Relaxed surfaces of Ba2SrO3 (Pnma)

Miller indices refer to the conventional cell with roughly a = 10.8 Å, b = 3.8 Å, c = 11.5 Å. A slab's termination, or an adsorbate's site, needn't be the most stable one. Unless it was free, the lattice is the bulk crystal's, which may come from another functional.

A (100) slab (8 Ba, 12 O and 4 Sr atoms), relaxed in r2SCAN:
24
Lattice="3.8166 0 0 0 11.4982 0 0 0 24.0668" pbc="T T F"
Ba 2.862 2.796 7.929
Ba 2.862 6.756 7.906
O 0.954 4.815 8.073
O 0.954 8.735 8.139
Sr 2.862 10.562 8.141
O 0.954 0.847 8.161
O 2.862 2.74 10.523
Sr 0.954 0.943 10.623
O 2.862 6.714 10.597
O 2.862 10.66 10.604
Ba 0.954 4.788 10.661
Ba 0.954 8.634 10.721
Ba 2.862 2.884 13.346
Sr 2.862 6.692 13.444
Ba 2.862 10.537 13.406
O 0.954 0.965 13.47
O 0.954 4.911 13.463
O 0.954 8.49 13.544
O 2.862 2.986 15.928
Sr 0.954 4.813 15.925
O 2.862 6.596 15.906
O 2.862 10.564 15.994
Ba 0.954 8.545 16.138
Ba 0.954 1.007 16.161

A (100) slab (8 Ba, 12 O and 4 Sr atoms), relaxed in r2SCAN:
24
Lattice="3.8166 0 0 0 11.4982 0 0 0 24.0344" pbc="T T F"
Ba 0.954 0.99 7.946
Ba 0.954 8.642 7.922
O 2.862 2.977 8.11
Sr 0.954 4.793 8.069
O 2.862 6.614 8.086
O 2.862 10.579 8.135
O 0.954 4.811 10.537
O 0.954 8.758 10.518
O 0.954 0.87 10.627
Ba 2.862 6.734 10.635
Sr 2.862 10.58 10.631
Ba 2.862 2.839 10.703
Ba 0.954 8.659 13.332
Sr 0.954 0.919 13.403
Ba 0.954 4.764 13.399
O 2.862 10.628 13.407
O 2.862 2.74 13.517
O 2.862 6.687 13.498
O 0.954 0.919 15.9
O 0.954 4.884 15.948
O 0.954 8.521 15.924
Sr 2.862 6.705 15.965
Ba 2.862 2.857 16.112
Ba 2.862 10.508 16.088

A (013) slab (32 Ba, 48 O and 16 Sr atoms), relaxed in r2SCAN:
96
Lattice="10.8214 0 0 0 16.2266 0 0 0 24.0583" pbc="T T F"
Ba 1.444 1.399 7.909
Ba 9.406 4.039 7.924
Ba 1.34 6.74 7.922
Ba 6.787 6.8 7.913
Ba 3.967 9.513 7.909
Ba 6.826 12.152 7.924
Ba 4.071 14.853 7.922
Ba 9.445 14.913 7.913
Sr 6.697 1.338 8.132
O 9.362 1.385 8.095
O 6.712 3.945 8.124
O 1.439 4.036 8.08
Sr 4.115 4.013 8.124
O 4.065 6.632 8.12
O 6.871 9.498 8.095
Sr 9.535 9.451 8.132
Sr 1.296 12.127 8.124
O 3.972 12.149 8.08
O 9.52 12.058 8.124
O 1.346 14.745 8.12
O 4.122 1.411 8.161
O 9.496 6.824 8.159
O 1.289 9.525 8.161
O 6.736 14.937 8.159
O 1.449 1.331 10.485
O 6.85 6.787 10.534
O 3.962 9.445 10.485
O 9.382 14.9 10.534
Sr 4.087 1.319 10.639
O 6.689 1.262 10.582
O 4.074 3.947 10.585
O 9.467 4.14 10.594
O 1.294 6.841 10.641
Sr 9.513 6.765 10.645
Sr 1.323 9.433 10.639
O 9.543 9.375 10.582
O 1.336 12.061 10.585
O 6.765 12.253 10.594
Sr 6.719 14.878 10.645
O 4.116 14.955 10.641
Ba 9.445 1.355 10.664
Ba 1.342 4.072 10.688
Ba 6.781 4.076 10.699
Ba 4.017 6.771 10.664
Ba 6.787 9.468 10.664
Ba 4.069 12.186 10.688
Ba 9.451 12.19 10.699
Ba 1.393 14.885 10.664
Ba 1.37 1.344 13.36
Ba 6.752 1.348 13.37
Ba 4.034 4.066 13.394
Sr 9.498 4.101 13.419
O 9.527 6.692 13.417
Sr 1.308 6.769 13.413
Ba 6.804 6.762 13.394
Ba 4.041 9.457 13.36
Ba 9.48 9.461 13.37
Ba 1.376 12.179 13.394
Sr 6.734 12.214 13.419
O 6.705 14.806 13.417
Sr 4.102 14.882 13.413
Ba 9.428 14.876 13.394
O 4.057 1.28 13.464
O 9.485 1.473 13.473
O 1.278 4.158 13.476
O 3.972 6.747 13.525
O 1.354 9.394 13.464
O 6.747 9.586 13.473
O 4.133 12.272 13.476
O 1.439 14.86 13.525
O 6.86 4.089 13.573
O 9.372 12.202 13.573
Sr 9.526 1.407 15.934
O 1.301 1.475 15.935
O 9.532 4.009 15.897
Sr 1.287 4.083 15.927
O 1.326 6.71 15.9
O 6.757 6.902 15.939
Sr 6.706 9.52 15.934
O 4.109 9.589 15.935
O 6.7 12.122 15.897
Sr 4.124 12.196 15.927
O 4.085 14.823 15.9
O 9.475 15.015 15.939
O 6.849 1.385 15.979
O 3.951 4.035 15.963
O 9.383 9.498 15.979
O 1.46 12.149 15.963
Ba 3.996 1.382 16.135
Ba 6.854 4.021 16.15
Ba 4.034 6.734 16.145
Ba 9.481 6.794 16.136
Ba 1.415 9.495 16.135
Ba 9.378 12.134 16.15
Ba 1.376 14.847 16.145
Ba 6.751 14.907 16.136

A (012) slab (32 Ba, 48 O and 16 Sr atoms), relaxed in r2SCAN:
96
Lattice="10.8214 0 0 0 13.8012 0 0 0 27.9835" pbc="T T F"
Ba 3.864 8.485 7.783
O 7.079 8.43 7.991
Sr 9.562 8.378 8.044
O 1.333 8.401 8.084
Ba 1.332 5.864 8.406
Ba 6.774 5.99 8.367
O 4.048 6.067 8.475
O 9.498 6.059 8.608
Ba 9.378 3.356 8.943
O 1.525 3.333 9.135
O 6.713 3.289 9.157
Sr 4.12 3.359 9.165
Ba 1.421 0.803 9.477
O 9.368 0.849 9.648
Sr 6.707 0.833 9.742
O 4.137 0.905 9.704
Ba 9.425 12.062 9.926
Ba 4.087 12.061 9.994
O 3.978 9.288 10.179
O 1.357 11.939 10.199
O 6.738 12.143 10.235
O 9.557 9.208 10.339
Ba 6.787 9.358 10.267
Sr 1.326 9.307 10.389
Ba 4.011 6.637 11.048
O 6.833 6.649 11.01
O 1.289 6.63 11.099
Sr 9.508 6.564 11.076
O 9.474 4 11.497
O 4.073 3.884 11.56
Ba 1.343 3.949 11.683
Ba 6.782 4 11.686
O 1.428 1.253 12.086
O 6.703 1.231 12.213
Sr 4.069 1.305 12.207
Ba 9.463 1.347 12.209
O 9.381 12.433 12.501
O 4.12 12.515 12.607
Ba 1.372 12.461 12.669
Sr 6.738 12.473 12.682
Ba 9.458 9.802 13.023
O 1.351 9.654 13.104
Ba 4.075 9.836 13.112
O 6.766 9.894 13.268
O 9.532 7.061 13.601
Sr 1.306 7.151 13.606
O 3.96 7.145 13.652
Ba 6.812 7.195 13.655
Ba 4.01 4.496 14.328
O 6.862 4.545 14.332
Sr 9.515 4.54 14.377
O 1.289 4.629 14.383
O 4.055 1.797 14.715
Ba 6.747 1.855 14.871
O 9.471 2.036 14.879
Ba 1.363 1.889 14.96
Sr 4.083 13.019 15.301
Ba 9.45 13.031 15.315
O 6.702 12.977 15.377
O 1.44 13.058 15.483
Ba 1.358 10.344 15.774
Sr 6.752 10.385 15.777
O 4.118 10.459 15.771
O 9.393 10.438 15.898
Ba 4.04 7.691 16.298
Ba 9.478 7.742 16.3
O 6.749 7.806 16.423
O 1.347 7.69 16.486
Sr 1.313 5.126 16.908
Ba 6.81 5.053 16.935
O 9.533 5.06 16.884
O 3.989 5.041 16.973
Sr 9.495 2.383 17.595
O 1.265 2.482 17.644
Ba 4.034 2.333 17.717
O 4.084 13.349 17.748
O 6.843 2.402 17.805
O 9.464 13.553 17.784
Ba 6.734 13.431 17.99
Ba 1.396 13.429 18.058
Sr 4.114 10.858 18.242
O 1.454 10.841 18.335
O 6.685 10.785 18.279
Ba 9.4 10.887 18.507
Sr 6.701 8.332 18.819
O 4.108 8.401 18.827
O 9.297 8.357 18.849
Ba 1.443 8.335 19.041
O 1.323 5.632 19.375
O 6.773 5.624 19.509
Ba 4.047 5.701 19.617
Ba 9.489 5.826 19.577
Sr 1.259 3.312 19.939
O 9.488 3.29 19.899
O 3.742 3.26 19.992
Ba 6.957 3.206 20.201

A (001) slab (8 Ba, 12 O and 4 Sr atoms), relaxed in r2SCAN with the first 8 atoms held:
24
Lattice="3.8166 0 0 0 10.8214 0 0 0 25.4799" pbc="T T F"
O 2.862 1.337 11.625
Ba 2.862 4.058 11.727
Ba 2.862 9.469 11.729
O 2.862 6.748 11.831
Ba 0.954 1.41 13.649
O 0.954 4.117 13.743
Sr 0.954 6.709 13.662
O 0.954 9.393 13.676
Ba 2.862 3.748 7.849
O 2.862 7.237 8.091
Sr 2.862 9.61 8.062
O 2.862 1.375 8.196
O 0.954 3.917 9.515
Ba 0.954 6.793 9.578
O 0.954 9.629 9.593
Sr 0.954 1.302 9.775
Sr 2.862 4.079 15.602
O 2.862 1.508 15.707
O 2.862 6.661 15.705
Ba 2.862 9.449 15.699
O 0.954 4.204 17.149
O 0.954 9.787 17.301
Ba 0.954 6.602 17.43
Ba 0.954 1.434 17.485

A (100) slab (16 Ba, 24 O and 8 Sr atoms), relaxed in r2SCAN with the first 24 atoms held:
48
Lattice="3.8166 0 0 0 11.4982 0 0 0 34.8882" pbc="T T F"
O 0.954 0.927 13.311
Ba 2.862 10.545 13.329
Ba 2.862 2.873 13.386
O 0.954 4.89 13.445
Sr 2.862 6.689 13.44
O 0.954 8.521 13.402
Sr 0.954 4.809 16.037
O 2.862 6.609 16.032
Ba 0.954 0.953 16.149
O 2.862 2.977 16.076
Ba 0.954 8.625 16.091
O 2.862 10.572 16.167
O 0.954 4.823 18.721
Ba 2.862 6.703 18.739
Ba 2.862 2.876 18.797
O 0.954 8.726 18.812
O 0.954 0.859 18.856
Sr 2.862 10.558 18.851
Sr 0.954 0.94 21.448
O 2.862 10.639 21.443
O 2.862 2.772 21.487
Ba 0.954 8.622 21.502
Ba 0.954 4.796 21.56
O 2.862 6.676 21.577
Ba 2.862 2.791 7.934
Ba 2.862 6.743 7.879
O 0.954 0.845 8.148
O 0.954 4.807 8.056
O 0.954 8.728 8.086
Sr 2.862 10.56 8.125
Sr 0.954 0.946 10.626
O 2.862 2.745 10.557
O 2.862 6.694 10.605
O 2.862 10.648 10.612
Ba 0.954 4.777 10.661
Ba 0.954 8.61 10.678
Ba 2.862 2.861 24.211
Ba 2.862 10.527 24.228
O 0.954 0.945 24.283
O 0.954 4.899 24.276
Sr 2.862 6.696 24.262
O 0.954 8.494 24.331
O 2.862 6.594 26.74
O 2.862 2.979 26.802
Sr 0.954 4.811 26.763
O 2.862 10.556 26.832
Ba 0.954 0.994 27.009
Ba 0.954 8.54 26.954

A (013) slab (48 Ba, 72 O and 24 Sr atoms), relaxed in r2SCAN with the first 48 atoms held:
144
Lattice="10.8214 0 0 0 16.2266 0 0 0 29.4672" pbc="T T F"
O 4.074 1.291 13.309
O 9.528 6.703 13.312
O 1.337 9.404 13.309
O 6.704 14.816 13.312
Ba 1.353 1.363 13.38
Ba 6.763 1.365 13.382
Ba 4.001 4.071 13.385
O 6.839 4.091 13.404
Sr 9.523 4.081 13.394
Sr 1.298 6.76 13.369
O 3.983 6.75 13.359
Ba 6.821 6.769 13.378
Ba 4.058 9.476 13.38
Ba 9.469 9.478 13.382
Ba 1.41 12.185 13.385
Sr 6.709 12.194 13.394
O 9.393 12.204 13.404
O 1.428 14.863 13.359
Sr 4.112 14.873 13.369
Ba 9.411 14.882 13.378
O 9.484 1.437 13.454
O 1.294 4.138 13.451
O 6.748 9.55 13.454
O 4.117 12.251 13.451
O 9.528 4.01 16.016
O 1.337 6.711 16.013
O 6.704 12.123 16.016
O 4.074 14.824 16.013
Ba 4.001 1.378 16.089
O 6.839 1.398 16.108
Sr 9.523 1.388 16.098
Sr 1.298 4.067 16.073
O 3.983 4.057 16.063
Ba 6.821 4.076 16.082
Ba 4.058 6.783 16.085
Ba 9.469 6.785 16.087
Ba 1.41 9.492 16.089
Sr 6.709 9.501 16.098
O 9.393 9.511 16.108
O 1.428 12.17 16.063
Sr 4.112 12.18 16.073
Ba 9.411 12.189 16.082
Ba 1.353 14.896 16.085
Ba 6.763 14.898 16.087
O 1.294 1.445 16.155
O 6.748 6.857 16.158
O 4.117 9.558 16.155
O 9.484 14.97 16.158
Ba 1.449 1.396 7.909
Ba 9.401 4.033 7.906
Ba 1.338 6.741 7.907
Ba 6.786 6.801 7.902
Ba 3.962 9.509 7.909
Ba 6.831 12.146 7.906
Ba 4.073 14.854 7.907
Ba 9.446 14.914 7.902
Sr 6.692 1.335 8.126
O 4.118 1.406 8.148
O 9.363 1.379 8.078
O 6.713 3.942 8.073
O 1.438 4.03 8.051
Sr 4.119 4.011 8.101
O 4.071 6.637 8.066
O 9.49 6.818 8.142
Sr 9.54 9.448 8.126
O 1.293 9.519 8.148
O 6.869 9.493 8.078
Sr 1.291 12.125 8.101
O 3.973 12.143 8.051
O 9.519 12.055 8.073
O 1.34 14.75 8.066
O 6.742 14.931 8.142
O 1.436 1.345 10.533
O 3.975 9.458 10.533
O 6.696 1.263 10.594
O 4.068 3.955 10.582
O 9.478 4.129 10.621
Ba 4.018 6.774 10.641
O 6.852 6.794 10.584
Sr 9.512 6.764 10.642
O 9.536 9.376 10.594
O 1.343 12.068 10.582
O 6.754 12.242 10.621
Ba 1.393 14.888 10.641
Sr 6.72 14.877 10.642
O 9.38 14.907 10.584
Sr 4.09 1.32 10.656
Ba 9.442 1.359 10.652
Ba 1.348 4.075 10.655
Ba 6.775 4.075 10.675
O 1.289 6.831 10.651
Sr 1.321 9.433 10.656
Ba 6.79 9.473 10.652
Ba 4.063 12.189 10.655
Ba 9.457 12.189 10.675
O 4.122 14.944 10.651
O 9.533 1.316 18.816
Sr 1.309 1.384 18.825
Ba 6.803 1.373 18.827
O 1.344 4.019 18.847
Ba 4.047 4.072 18.792
Ba 9.474 4.072 18.812
Ba 1.379 6.788 18.815
Sr 6.731 6.828 18.811
O 6.699 9.43 18.816
Sr 4.101 9.497 18.825
Ba 9.429 9.487 18.827
O 4.067 12.132 18.847
Ba 1.364 12.186 18.792
Ba 6.758 12.186 18.812
Ba 4.032 14.901 18.815
Sr 9.501 14.941 18.811
O 3.969 1.354 18.883
O 6.753 4.193 18.886
O 9.386 6.803 18.934
O 4.125 6.885 18.874
O 1.441 9.467 18.883
O 9.479 12.306 18.886
O 6.846 14.916 18.934
O 1.286 14.998 18.874
O 1.331 1.33 21.325
O 6.704 6.742 21.319
Sr 4.129 6.813 21.341
O 4.08 9.443 21.325
Sr 1.282 14.926 21.341
O 9.528 14.855 21.319
O 6.75 1.511 21.401
Sr 6.702 4.136 21.366
O 9.384 4.118 21.416
O 4.108 4.206 21.394
O 1.458 6.768 21.389
O 9.482 9.624 21.401
O 6.848 12.231 21.416
Sr 9.53 12.25 21.366
O 1.303 12.319 21.394
O 3.952 14.881 21.389
Ba 4.035 1.347 21.565
Ba 9.483 1.407 21.56
Ba 1.42 4.115 21.561
Ba 9.372 6.752 21.558
Ba 1.376 9.46 21.565
Ba 6.749 9.52 21.56
Ba 3.99 12.228 21.561
Ba 6.86 14.865 21.558
